Relaxed point defects in Tl3NbS4 (Fdd2)

Each is one defect in a periodic cell, named by the atoms that it adds and removes. Nearby atoms may have rearranged, and its site needn't be the most stable one. Unless it was free, the lattice is the bulk crystal's, which may come from another functional.

Nb in place of one S atom (Nb17S63Tl48, charge +2, atomic moments summing to 2.2 μB), relaxed in r2SCAN+rVV10:
128
Lattice="14.3222 0 -4.1861 0 -15.3318 4.1861 0 0 -16.7444" pbc="T T T"
S 12.552 -1.322 -18.697
S 12.063 -7.038 -17.822
Tl 11.294 -3.764 -17.132
S 9.024 -8.979 -16.856
S 9.392 -1.037 -16.829
S 13.052 -11.717 -16.727
Tl 0.301 -0.291 -16.554
Tl 7.589 -3.698 -16.522
Tl 14.222 -8.286 -16.33
S 4.809 -0.028 -16.181
Nb 10.663 -7.566 -16.104
S 4.718 -9.41 -15.44
S 9.751 -5.698 -15.129
Tl 10.054 -11.436 -14.953
Tl 4.248 -3.772 -14.9
S 12.622 -2.004 -14.839
Tl 7.162 -7.579 -14.667
S 2.346 -6.587 -14.619
S 11.885 -8.692 -14.512
Tl 0.424 -3.956 -14.269
Nb 10.814 -15.237 -14.04
Tl 13.832 -11.25 -13.924
Nb 13.836 -3.722 -13.935
S 2.332 -1.292 -13.708
S 7.414 -12.928 -13.46
Tl 4.411 -12.689 -13.538
S 6.958 -2.586 -13.422
Nb 0.915 -11.601 -13.298
Tl 3.253 -8.76 -13.158
S 11.65 -13.354 -12.987
Tl 10.216 -2.697 -12.74
S 8.757 -9.644 -12.646
Tl 14.145 -7.345 -12.601
S 5.339 -5.871 -12.613
Tl 14.184 -0.101 -12.517
Tl 14.174 -15.181 -12.382
Tl 10.375 -6.806 -12.325
S 12.577 -4.672 -12.271
Nb 7.584 -11.411 -11.804
Nb 6.557 -4.113 -11.786
S 0.065 -5.314 -11.271
Nb 2.898 -10.803 -11.165
S 5.458 -10.869 -10.988
S 1.955 -13.077 -10.916
S 8.518 -4.792 -10.791
Tl 11.106 -10.231 -10.577
Tl 7.051 -7.761 -10.623
Tl 3.28 -0.933 -10.638
Tl 3.138 -5.306 -10.545
Tl 7.336 -15.066 -10.421
S 12.378 -1.518 -10.378
Tl 7.004 -0.414 -10.41
Nb 3.485 -14.793 -10.232
Tl 10.993 -14.447 -10.208
S 8.841 -12.273 -10.092
S 5.286 -3.186 -10.125
Nb 10.697 -0.079 -9.773
S 2.432 -8.78 -9.69
S 11.898 -7.002 -9.537
S 1.431 -2.94 -8.756
S 4.813 -14.17 -8.49
Tl 11.366 -3.873 -8.512
S 12.747 -12.365 -8.386
S 9.011 -9.062 -8.368
S 5.314 -6.515 -8.44
S 9.256 -1.227 -8.398
Tl 14.265 -0.128 -8.315
Tl 2.75 -11.635 -7.995
Tl 6.661 -11.597 -8.031
Tl 7.535 -3.885 -8.018
Nb 3.617 -7.915 -7.856
Nb 10.7 -7.662 -7.715
S 4.657 -0.633 -7.625
S 9.527 -14.758 -7.438
S 14.167 -5.08 -7.182
Tl 4.121 -3.93 -6.777
S 0.08 -10.115 -6.721
S 9.755 -5.838 -6.66
Tl 10.064 -11.599 -6.577
S 4.578 -9.6 -6.643
S 2.248 -6.692 -6.503
S 12.107 -8.754 -6.265
Tl 7.178 -7.677 -6.264
S 12.663 -1.86 -6.108
S 1.61 -13.436 -5.971
Tl 0.372 -3.943 -6.031
Tl 13.762 -11.427 -5.685
Nb 3.478 -0.132 -5.738
Nb 13.846 -3.696 -5.427
S 7.155 -12.826 -5.061
Nb 0.417 -11.665 -5.106
S 7.267 -2.449 -5.045
S 2.625 -2.029 -4.754
S 11.618 -13.57 -4.569
S 5.455 -5.676 -4.402
S 8.868 -9.578 -4.283
Tl 10.308 -2.583 -4.243
Tl 4.062 -12.742 -4.116
Tl 0.152 -7.951 -4.111
Tl 3.847 -8.548 -3.93
Tl 14.138 -7.528 -3.897
Tl 10.495 -6.796 -3.935
S 12.643 -4.691 -3.748
S 1.685 -10.726 -3.457
Nb 6.68 -3.986 -3.483
Nb 7.711 -11.341 -3.433
Tl 3.023 -4.928 -2.514
S 5.776 -10.635 -2.396
S 8.587 -4.766 -2.436
Tl 11.211 -10.177 -2.259
Tl 7.048 -0.378 -2.349
Tl 7.353 -15.006 -2.232
Tl 7.12 -7.637 -2.199
S 1.73 -14.066 -2.032
Tl 3.211 -0.891 -2.027
S 9.056 -12.293 -1.83
S 5.431 -2.992 -1.839
Tl 11.718 -14.049 -1.52
S 2.318 -7.953 -1.299
S 1.555 -3.113 -0.318
S 4.812 -14.327 -0.055
Tl 2.762 -11.78 -0.106
S 5.304 -6.046 -0.081
Tl 6.841 -11.674 0.158
Nb 3.67 -7.523 0.464
S 9.729 -14.697 0.776
S 0.897 -10.04 1.804
S 1.42 -13.504 2.238

Nb in place of one S atom (Nb17S63Tl48, charge +4, atomic moments summing to 2.4 μB), loosely relaxed in r2SCAN+rVV10:
128
Lattice="14.3222 0 -4.1861 0 -15.3318 4.1861 0 0 -16.7444" pbc="T T T"
S 12.478 -1.36 -18.826
S 11.966 -6.903 -17.875
Tl 11.288 -3.738 -17.083
S 12.889 -12.386 -16.868
S 9 -8.966 -16.899
S 9.422 -1.04 -16.848
Tl 14.258 -7.97 -16.443
Tl 7.535 -3.681 -16.446
Nb 10.625 -7.528 -16.147
S 4.88 -0.174 -16.142
S 9.711 -5.684 -15.134
Tl 10.028 -11.425 -14.98
S 4.626 -9.481 -15.042
Tl 4.177 -4.004 -15.033
S 12.69 -1.875 -14.836
Tl 7.151 -7.611 -14.749
S 11.911 -8.662 -14.614
S 2.248 -6.616 -14.613
Tl 0.374 -3.908 -14.301
Nb 10.788 -15.223 -14.089
Tl 13.676 -11.198 -13.912
Nb 13.876 -3.616 -13.937
Tl 4.516 -12.767 -13.664
S 2.444 -1.371 -13.649
S 7.503 -12.934 -13.448
S 6.981 -2.409 -13.355
S 1.691 -10.46 -13.188
S 11.681 -13.359 -13.03
Nb 0.804 -12.604 -12.917
Tl 10.217 -2.596 -12.818
S 8.724 -9.612 -12.718
S 5.494 -5.726 -12.733
Tl 3.812 -8.08 -12.595
Tl 14.136 -7.288 -12.621
Tl 14.181 -15.23 -12.525
Tl 14.173 -0.05 -12.5
Tl 10.387 -6.725 -12.364
S 12.596 -4.618 -12.321
Nb 7.56 -11.357 -11.831
Nb 6.624 -3.977 -11.776
S 0.12 -5.149 -11.319
Nb 2.939 -10.767 -11.157
S 14.305 -10.123 -11.069
S 5.428 -10.85 -10.973
S 2.047 -13.088 -10.789
S 8.611 -4.613 -10.788
Tl 11.067 -10.161 -10.604
Tl 7.279 -7.605 -10.587
Tl 3.3 -0.916 -10.602
Tl 7.44 -14.984 -10.478
S 12.309 -1.528 -10.494
Tl 3.138 -5.154 -10.396
Tl 7 -0.382 -10.378
Nb 3.597 -14.914 -10.202
Tl 11.002 -14.367 -10.23
S 8.826 -12.169 -10.105
S 5.304 -3.152 -10.097
Nb 10.703 -0.023 -9.867
S 2.399 -8.922 -9.566
S 11.903 -6.938 -9.562
S 1.485 -2.892 -8.729
Tl 11.338 -3.844 -8.622
S 4.933 -14.233 -8.506
S 5.331 -6.543 -8.503
Tl 14.231 -0.213 -8.457
S 12.704 -12.28 -8.436
S 9.002 -9.006 -8.379
S 9.376 -1.08 -8.319
Tl 6.719 -11.518 -8.002
Tl 7.577 -3.76 -8.021
Tl 2.97 -11.667 -7.882
Nb 3.645 -7.909 -7.815
Nb 10.691 -7.592 -7.742
S 4.67 -0.658 -7.589
S 9.46 -14.724 -7.489
S 14.279 -5.145 -7.201
S 9.748 -5.764 -6.7
Tl 4.227 -3.83 -6.693
Tl 10.075 -11.583 -6.594
S 4.59 -9.534 -6.505
S 2.27 -6.645 -6.526
S 12.072 -8.702 -6.285
Tl 7.177 -7.618 -6.27
S 12.74 -1.87 -6.173
S 1.431 -13.525 -6.135
Tl 0.41 -3.93 -6.031
Tl 13.878 -11.365 -5.812
Nb 3.505 -0.106 -5.712
Nb 13.885 -3.738 -5.491
Nb 0.348 -11.687 -5.278
S 7.124 -12.825 -5.075
S 7.164 -2.392 -4.973
S 11.725 -13.524 -4.736
S 2.654 -2.005 -4.726
S 5.479 -5.668 -4.39
Tl 4.002 -12.813 -4.287
S 8.82 -9.587 -4.317
Tl 10.268 -2.631 -4.308
Tl 0.075 -7.997 -4.142
Tl 10.405 -6.763 -3.961
Tl 3.687 -8.442 -3.875
Tl 14.032 -7.511 -3.923
S 12.643 -4.724 -3.838
S 1.727 -10.804 -3.691
Nb 7.605 -11.312 -3.458
Nb 6.644 -3.962 -3.422
S 5.648 -10.607 -2.451
Tl 3.129 -5.092 -2.376
S 8.584 -4.689 -2.401
Tl 11.003 -10.206 -2.301
Tl 7.09 -7.632 -2.268
Tl 7.051 -0.423 -2.276
Tl 7.27 -14.962 -2.206
S 1.788 -14.016 -2.045
Tl 3.206 -0.941 -1.991
Tl 11.123 -14.402 -1.904
S 8.925 -12.237 -1.817
S 5.334 -3.076 -1.755
S 2.212 -8.507 -1.053
Tl 3.013 -11.753 -0.368
S 1.539 -3.089 -0.313
S 4.869 -14.277 -0.07
S 5.187 -6.313 -0.117
Tl 0.064 -0.458 0.081
Tl 6.803 -11.492 0.186
Nb 3.563 -7.758 0.611
S 9.603 -14.664 0.805
S 1.358 -13.535 1.851

Nb in place of one S atom (Nb17S63Tl48, charge +6, atomic moments summing to 0.8 μB), loosely relaxed in r2SCAN+rVV10:
128
Lattice="14.3222 0 -4.1861 0 -15.3318 4.1861 0 0 -16.7444" pbc="T T T"
S 12.573 -1.279 -18.854
S 12.05 -6.966 -17.894
Tl 11.308 -3.745 -17.167
S 13.009 -12.2 -16.984
S 9.477 -1.08 -16.869
Tl 14.25 -8.116 -16.461
Tl 7.521 -3.676 -16.452
Nb 10.661 -7.538 -16.183
S 4.841 -0.251 -16.068
S 9.74 -5.671 -15.216
Tl 9.985 -11.447 -14.999
S 4.566 -9.436 -15.023
Tl 4.215 -3.85 -15.023
S 12.775 -1.975 -14.901
Tl 7.14 -7.597 -14.811
S 11.893 -8.67 -14.597
S 2.227 -6.534 -14.622
Tl 0.378 -3.944 -14.234
Nb 10.83 -15.208 -14.075
Tl 4.492 -12.847 -13.951
Tl 13.539 -11.217 -13.902
Nb 13.903 -3.718 -13.941
S 2.522 -1.506 -13.483
S 7.482 -12.938 -13.425
S 7.044 -2.288 -13.306
S 11.66 -13.349 -12.961
Nb 0.854 -12.677 -12.872
S 1.975 -10.571 -12.833
S 5.656 -5.643 -12.784
Tl 10.26 -2.539 -12.841
S 8.644 -9.621 -12.691
Tl 14.001 -7.281 -12.589
Tl 14.225 -15.261 -12.487
Tl 3.807 -7.936 -12.499
Tl 14.291 -0.171 -12.517
Tl 10.365 -6.666 -12.436
S 12.589 -4.61 -12.287
Nb 7.531 -11.377 -11.824
Nb 6.724 -3.899 -11.766
S 0.147 -5.346 -11.234
S 5.251 -11.017 -10.972
Nb 2.953 -11.081 -10.769
S 8.724 -4.507 -10.787
S 1.878 -13.334 -10.687
Tl 7.493 -15.001 -10.582
Tl 11.075 -10.145 -10.623
Tl 7.427 -7.44 -10.565
Tl 3.179 -5.073 -10.49
S 12.385 -1.468 -10.507
Tl 3.346 -0.967 -10.482
Tl 7.02 -0.358 -10.382
Tl 11.077 -14.426 -10.164
S 8.822 -12.176 -10.157
Nb 3.597 -15.023 -10.097
S 5.391 -3.159 -10.048
S 2.191 -9.069 -9.687
S 11.874 -7.015 -9.581
Tl 11.372 -3.852 -8.651
S 1.513 -2.988 -8.732
S 5.168 -6.754 -8.634
S 4.87 -14.211 -8.415
S 12.731 -12.314 -8.431
S 8.991 -9.066 -8.363
Tl 14.264 -0.188 -8.426
S 9.433 -1.037 -8.305
Tl 7.642 -3.682 -7.974
Tl 2.689 -11.833 -7.854
Nb 3.501 -8.079 -7.888
Tl 6.709 -11.54 -7.813
Nb 10.664 -7.626 -7.74
S 4.66 -0.657 -7.557
S 9.49 -14.655 -7.453
S 14.3 -5.107 -7.18
S 0.067 -10.211 -6.916
S 9.699 -5.796 -6.717
Tl 4.191 -3.818 -6.743
Tl 10.136 -11.516 -6.552
S 4.421 -9.72 -6.585
S 2.245 -6.777 -6.549
S 12.06 -8.701 -6.268
Tl 7.138 -7.603 -6.314
S 12.68 -1.881 -6.168
S 1.592 -13.502 -6.028
Tl 0.433 -3.951 -6.004
Tl 13.871 -11.385 -5.768
Nb 10.756 -15.313 -5.669
Nb 3.498 -0.086 -5.686
Nb 13.881 -3.713 -5.464
Nb 0.378 -11.684 -5.219
S 7.096 -12.803 -5.024
S 7.214 -2.363 -4.997
S 11.757 -13.489 -4.694
S 2.663 -2.001 -4.711
S 8.768 -9.53 -4.358
S 5.461 -5.629 -4.404
Tl 10.264 -2.628 -4.252
Tl 14.27 -0.408 -4.259
Tl 4.044 -12.772 -4.155
Tl 0.041 -7.961 -4.052
Tl 10.397 -6.734 -3.961
Tl 3.697 -8.42 -3.933
Tl 14.046 -7.527 -3.868
S 12.655 -4.73 -3.824
S 1.715 -10.739 -3.647
Nb 6.643 -3.925 -3.453
Nb 7.597 -11.253 -3.443
S 5.653 -10.538 -2.413
Tl 11.038 -10.139 -2.404
S 8.557 -4.666 -2.402
Tl 3.157 -5.067 -2.345
Tl 7.054 -0.41 -2.338
Tl 7.253 -14.92 -2.203
Tl 7.076 -7.534 -2.246
S 1.766 -14.017 -2.021
Tl 3.2 -0.939 -1.98
Tl 11.074 -14.381 -1.936
S 8.937 -12.173 -1.819
S 5.341 -3.011 -1.794
S 2.244 -8.421 -1.072
Tl 3.045 -11.514 -0.493
S 1.486 -2.945 -0.253
S 9.037 -8.956 -0.207
S 4.899 -14.245 -0.082
S 5.205 -6.25 -0.088
Tl 6.809 -11.4 0.171
Nb 3.56 -7.677 0.628
S 9.649 -14.589 0.84
S 1.41 -13.388 1.828

Nb in place of one S atom (Nb17S63Tl48, charge -2, atomic moments summing to 0.7 μB), relaxed in r2SCAN+rVV10:
128
Lattice="14.3222 0 -4.1861 0 -15.3318 4.1861 0 0 -16.7444" pbc="T T T"
S 12.439 -1.31 -18.749
Nb 10.65 -0.005 -18.175
S 12.078 -7.073 -17.839
Tl 11.41 -3.796 -17.059
S 9.012 -9.008 -16.822
S 9.317 -1.221 -16.755
S 12.941 -12.188 -16.685
Tl 7.558 -3.83 -16.535
Nb 10.699 -7.624 -16.121
S 4.877 -0.531 -15.944
S 9.786 -5.752 -15.122
Tl 10.19 -11.501 -14.887
Tl 4.233 -3.581 -14.942
Tl 7.145 -7.581 -14.777
S 12.712 -1.852 -14.837
S 11.937 -8.754 -14.556
S 2.31 -6.606 -14.64
Tl 0.484 -3.892 -14.326
Tl 13.984 -11.289 -14.151
Nb 13.883 -3.61 -13.946
Tl 4.128 -12.615 -13.465
S 7.101 -2.628 -13.468
S 7.455 -12.985 -13.307
S 2.375 -1.532 -13.301
Nb 0.814 -11.558 -13.231
Tl 3.367 -9.052 -13.176
S 11.471 -13.482 -12.915
Tl 14.235 -14.982 -12.687
S 8.577 -9.59 -12.658
Tl 14.253 -7.353 -12.712
S 5.412 -5.874 -12.671
Tl 10.289 -2.623 -12.708
Tl 0.184 -15.225 -12.402
Tl 10.428 -6.844 -12.362
S 12.594 -4.613 -12.327
Tl 0.193 -8.284 -12.161
Nb 6.628 -4.125 -11.83
Nb 7.5 -11.396 -11.731
S 0.061 -5.131 -11.352
Nb 2.527 -10.953 -11.253
S 5.393 -10.902 -10.856
S 2.286 -13.334 -10.77
S 8.58 -4.808 -10.818
Tl 11.067 -10.21 -10.727
Tl 6.846 -7.862 -10.624
Tl 3.191 -5.326 -10.649
Tl 3.282 -0.887 -10.466
Tl 7.329 -15.072 -10.365
S 12.417 -1.429 -10.361
Tl 7.042 -0.415 -10.26
Tl 10.893 -14.445 -10.177
S 5.319 -3.186 -10.202
Nb 3.586 -15.098 -10.011
S 8.84 -12.171 -10.022
S 2.549 -8.748 -9.715
S 11.92 -6.917 -9.57
S 1.485 -2.901 -8.716
S 12.71 -12.29 -8.472
Tl 11.409 -3.797 -8.502
Tl 14.174 -15.324 -8.365
S 4.997 -14.32 -8.373
S 9.01 -8.988 -8.434
S 5.287 -6.408 -8.41
S 9.387 -1.11 -8.268
Tl 2.865 -11.636 -8.166
Tl 6.59 -11.629 -8.078
Tl 7.573 -3.88 -8.086
Nb 3.608 -7.873 -7.844
Nb 10.7 -7.6 -7.773
S 4.715 -0.662 -7.568
S 9.505 -14.74 -7.358
S 14.184 -5.04 -7.188
S 0.014 -10.052 -6.822
S 9.776 -5.795 -6.669
Tl 4.137 -3.936 -6.73
Tl 10.032 -11.46 -6.609
S 4.602 -9.546 -6.622
S 2.173 -6.659 -6.513
S 12.086 -8.746 -6.347
Tl 7.158 -7.681 -6.303
S 12.672 -1.826 -6.221
S 1.496 -13.427 -6.127
Tl 0.383 -3.898 -6.049
Tl 13.811 -11.343 -5.773
Nb 3.493 -0.097 -5.729
Nb 10.753 -15.315 -5.541
Nb 13.874 -3.612 -5.461
Nb 0.376 -11.625 -5.245
S 7.231 -2.509 -5.12
S 7.168 -12.854 -4.997
S 2.637 -1.959 -4.689
S 11.687 -13.446 -4.581
S 5.468 -5.721 -4.432
S 8.836 -9.583 -4.283
Tl 10.308 -2.582 -4.303
Tl 4.043 -12.718 -4.236
Tl 0.138 -7.934 -4.153
Tl 3.825 -8.525 -3.92
Tl 10.595 -6.88 -3.943
Tl 14.165 -7.421 -3.804
S 12.62 -4.577 -3.807
S 1.703 -10.735 -3.603
Nb 6.705 -4.029 -3.524
Nb 7.702 -11.343 -3.387
Tl 3.032 -4.919 -2.503
S 8.63 -4.793 -2.493
S 5.742 -10.663 -2.377
Tl 7.157 -7.713 -2.209
Tl 7.293 -14.979 -2.084
S 1.771 -14.008 -2.078
Tl 11.682 -10.382 -2.111
Tl 6.889 -0.325 -2.065
S 5.425 -3.064 -1.901
Tl 3.3 -0.727 -1.897
S 9.01 -12.268 -1.75
Tl 11.306 -14.257 -1.596
S 2.187 -8 -1.307
S 1.577 -3.001 -0.363
S 5.206 -6.099 -0.191
S 4.863 -14.277 -0.113
Tl 2.701 -11.735 -0.063
Tl 0.008 -15.325 0.106
Tl 6.858 -11.677 0.312
Nb 3.578 -7.546 0.431
S 9.486 -14.747 0.877
S 4.669 -9.456 1.187
S 0.524 -9.97 1.826
S 1.51 -13.443 2.226

Nb in place of one S atom (Nb17S63Tl48, charge -4, atomic moments summing to 0.7 μB), relaxed in r2SCAN+rVV10:
128
Lattice="14.3222 0 -4.1861 0 -15.3318 4.1861 0 0 -16.7444" pbc="T T T"
S 12.415 -1.288 -18.739
Tl 6.985 -0.262 -18.571
S 11.968 -7.001 -17.927
S 12.818 -12.506 -16.986
Tl 11.507 -3.811 -17.031
S 8.962 -8.983 -16.795
S 9.306 -1.076 -16.709
Tl 7.762 -3.884 -16.52
Tl 0.086 -0.024 -16.513
Nb 10.696 -7.625 -16.145
S 4.539 -0.184 -15.714
Tl 10.126 -11.527 -15.071
S 4.539 -9.569 -15.071
S 9.83 -5.786 -15.061
Tl 4.501 -3.613 -15.127
S 2.235 -6.595 -14.76
S 12.038 -8.806 -14.732
S 12.611 -2.14 -14.71
Tl 7.151 -7.67 -14.631
Tl 0.585 -3.796 -14.168
Nb 10.682 -15.258 -13.973
Tl 13.964 -11.731 -13.787
Nb 13.854 -3.802 -13.816
Nb 3.328 -0.209 -13.717
S 7.229 -2.572 -13.615
S 7.263 -12.744 -13.514
S 11.354 -13.278 -13.003
Tl 4.184 -12.643 -12.885
S 2.996 -2.367 -12.946
Tl 14.242 -7.345 -12.813
S 8.935 -9.576 -12.656
S 5.439 -5.707 -12.689
Tl 10.356 -2.641 -12.683
Tl 0.113 -8.174 -12.609
Tl 3.661 -8.522 -12.418
Tl 10.552 -6.895 -12.327
S 12.574 -4.684 -12.13
S 1.73 -10.957 -12
Nb 6.734 -3.997 -11.895
Nb 7.683 -11.286 -11.826
Tl 13.747 -14.55 -11.326
S 14.317 -9.896 -11.325
S 0.069 -5.289 -11.276
S 5.663 -10.552 -10.998
S 8.665 -4.792 -10.894
Tl 7.086 -7.633 -10.569
Tl 3.204 -4.885 -10.601
Tl 11.299 -10.394 -10.528
S 12.374 -1.353 -10.485
Tl 10.737 -14.707 -10.205
S 5.559 -2.971 -10.237
Tl 2.875 -0.932 -10.236
S 8.822 -12.225 -10.077
Tl 7.048 -14.976 -10.016
Tl 6.784 -0.157 -9.992
S 1.278 -14.453 -9.712
S 11.978 -6.914 -9.553
S 2.633 -8.265 -9.5
S 13.055 -12.563 -9.05
Tl 11.41 -3.753 -8.612
S 1.443 -3.068 -8.553
Tl 2.839 -10.979 -8.539
S 8.982 -8.94 -8.448
S 5.492 -6.093 -8.322
Tl 6.324 -11.71 -8.215
Tl 7.659 -3.766 -8.182
S 9.454 -1.055 -8.216
S 4.543 -14.351 -7.877
Nb 10.727 -7.595 -7.792
Nb 3.747 -7.444 -7.688
Nb 2.107 -13.545 -7.535
S 4.604 -0.727 -7.441
S 9.319 -14.753 -7.336
S 4.664 -9.338 -6.764
S 9.876 -5.738 -6.711
Tl 9.941 -11.468 -6.637
Tl 4.208 -3.712 -6.534
Tl 13.931 -11.481 -6.44
S 12.051 -8.819 -6.393
S 12.799 -2.019 -6.352
Tl 7.269 -7.618 -6.257
S 2.255 -6.436 -6.265
Nb 0.724 -11.734 -5.905
Tl 0.377 -3.927 -5.911
Nb 10.698 -15.277 -5.609
Nb 3.47 -0.015 -5.61
Nb 13.993 -3.736 -5.426
S 7.181 -12.521 -5.248
S 7.253 -2.509 -5.145
Tl 3.774 -12.954 -4.866
S 11.646 -13.393 -4.677
S 2.567 -1.857 -4.561
Tl 0.238 -8.235 -4.511
Tl 14.179 -7.398 -4.282
S 5.551 -5.709 -4.315
Tl 10.426 -2.539 -4.315
S 9.006 -9.525 -4.212
Tl 0.125 -15.273 -4.123
Tl 14.25 -15.293 -4.13
S 1.937 -10.91 -4.064
Tl 10.634 -6.775 -4.009
Tl 3.836 -8.641 -3.943
S 12.71 -4.566 -3.73
Nb 7.693 -11.235 -3.464
Nb 6.786 -3.984 -3.493
S 0.102 -5.363 -2.753
S 8.762 -4.703 -2.536
S 5.792 -10.457 -2.422
Tl 3.249 -5.103 -2.271
Tl 11.254 -10.361 -2.166
Tl 7.23 -7.649 -2.246
Tl 7.132 -14.993 -1.982
S 1.743 -13.935 -1.977
Tl 11.048 -14.525 -1.872
S 8.902 -12.34 -1.852
S 5.527 -3.075 -1.81
Tl 3.353 -0.854 -1.799
S 2.386 -8.474 -1.178
Tl 2.881 -11.562 -0.288
S 1.636 -3.021 -0.267
S 5.346 -6.401 -0.103
S 4.897 -14.246 0.009
Tl 6.773 -11.522 0.229
Nb 3.628 -7.752 0.588
S 9.442 -14.79 0.9
S 0.047 -10.152 1.494
S 1.67 -13.466 2.045
Nb 0.468 -11.781 3.022

Nb in place of one Tl atom (Nb17S64Tl47, charge +4), loosely relaxed in r2SCAN+rVV10:
128
Lattice="14.3222 0 -4.1861 0 -15.3318 4.1861 0 0 -16.7444" pbc="T T T"
S 12.401 -1.355 -18.941
S 12.088 -6.884 -17.862
Tl 11.282 -3.918 -17.191
S 9.132 -9.046 -16.826
S 9.358 -1.062 -16.784
Tl 7.534 -3.762 -16.353
Nb 10.77 -7.606 -16.136
S 4.779 -0.666 -15.825
S 4.47 -9.562 -15.119
S 9.787 -5.784 -15.129
Tl 10.071 -11.505 -14.964
Tl 4.138 -3.84 -15.021
Tl 7.206 -7.705 -14.782
S 12.102 -8.672 -14.607
S 2.25 -6.539 -14.636
Tl 13.817 -11.429 -14.454
Tl 0.401 -3.797 -14.459
S 12.907 -1.149 -14.204
Nb 10.711 -15.284 -14.088
Nb 13.991 -3.148 -13.705
S 7.092 -12.778 -13.329
S 7.305 -2.332 -13.293
S 11.648 -13.461 -13.045
S 2.595 -1.825 -13.031
S 5.68 -5.716 -12.814
Tl 14.264 -15.322 -12.735
Tl 3.924 -12.594 -12.708
S 8.768 -9.486 -12.665
Tl 10.22 -2.446 -12.49
Tl 3.817 -8.514 -12.369
Tl 10.621 -6.713 -12.436
S 1.586 -10.557 -12.306
S 12.794 -4.406 -12.271
Tl 14.165 -7.556 -12.152
Tl 0.22 -7.614 -12.13
Nb 7.557 -11.213 -11.764
Nb 6.84 -4.012 -11.833
S 0.263 -4.37 -11.282
S 14.194 -10.887 -11.231
Tl 11.014 -10.109 -10.78
Tl 3.424 -5.237 -10.819
S 8.819 -4.656 -10.832
S 5.624 -10.516 -10.713
S 12.844 -0.936 -10.714
Tl 10.642 -14.44 -10.464
S 1.804 -13.908 -10.531
Tl 7.204 -7.635 -10.518
Tl 3.709 -0.92 -10.462
Tl 7.203 -0.402 -10.479
Tl 7.17 -14.86 -10.434
S 8.89 -12.082 -10.118
S 5.521 -3.25 -10.124
Nb 3.499 -15.32 -9.88
S 2.255 -8.437 -9.45
S 12.07 -7.04 -9.535
Tl 2.965 -11.433 -8.764
Tl 11.499 -4.035 -8.738
S 9.619 -1.086 -8.589
S 4.843 -14.203 -8.385
S 12.945 -13.268 -8.364
S 9.078 -8.977 -8.387
S 5.235 -6.341 -8.417
S 1.428 -2.108 -8.34
Nb 0.021 -0.03 -8.286
Tl 6.746 -11.52 -7.972
Tl 7.689 -3.808 -8.038
Nb 3.576 -7.753 -7.715
Nb 10.798 -7.619 -7.734
S 9.575 -14.395 -7.412
S 4.792 -1.004 -7.409
S 4.521 -9.579 -6.695
S 9.928 -5.735 -6.734
Tl 10.099 -11.263 -6.51
S 12.681 -1.991 -6.54
Tl 4.316 -4.078 -6.425
S 12.104 -8.808 -6.259
Tl 7.159 -7.626 -6.31
S 2.25 -6.629 -6.21
S 1.431 -14.254 -5.877
Nb 10.903 -15.105 -5.734
Tl 13.848 -11.59 -5.711
Tl 0.527 -3.903 -5.677
Nb 3.464 -0.273 -5.743
Nb 13.878 -3.686 -5.584
Nb 0.404 -12.239 -5.346
S 7.054 -12.964 -4.968
S 7.193 -2.591 -5.026
S 11.6 -13.31 -4.502
Tl 10.322 -2.6 -4.456
S 2.714 -2.05 -4.515
S 8.658 -9.619 -4.333
S 5.57 -5.832 -4.198
Tl 4.181 -12.978 -4.129
Tl 3.774 -8.6 -3.956
Tl 0.157 -8.176 -3.965
Tl 14.169 -7.296 -4
S 1.665 -11.096 -3.883
Tl 10.504 -6.836 -3.913
S 12.557 -4.544 -3.927
Nb 7.518 -11.376 -3.412
Nb 6.765 -4.059 -3.36
S 14.202 -10.183 -3.073
S 0.027 -5.27 -2.963
S 1.536 -14.435 -2.377
S 5.536 -10.743 -2.409
Tl 11.087 -10.287 -2.316
Tl 3.169 -5.068 -2.272
S 8.711 -4.743 -2.323
Tl 7.142 -7.688 -2.102
Tl 7.227 -15.076 -2.035
Tl 6.971 -0.285 -1.993
Tl 10.891 -14.535 -1.85
S 8.816 -12.262 -1.754
S 5.457 -3.083 -1.76
Tl 3.378 -0.81 -1.847
S 2.307 -8.316 -1.164
S 12.767 -12.398 -0.401
S 1.498 -2.935 -0.401
Tl 2.86 -11.273 -0.307
S 4.754 -14.305 -0.22
Tl 14.291 -15.296 -0.11
S 5.26 -6.283 -0.025
Tl 0.032 -15.31 0.221
Tl 6.671 -11.601 0.326
Nb 3.574 -7.68 0.627
S 9.427 -14.594 0.907
S 1.663 -13.302 1.977
Nb 0.376 -11.605 2.805
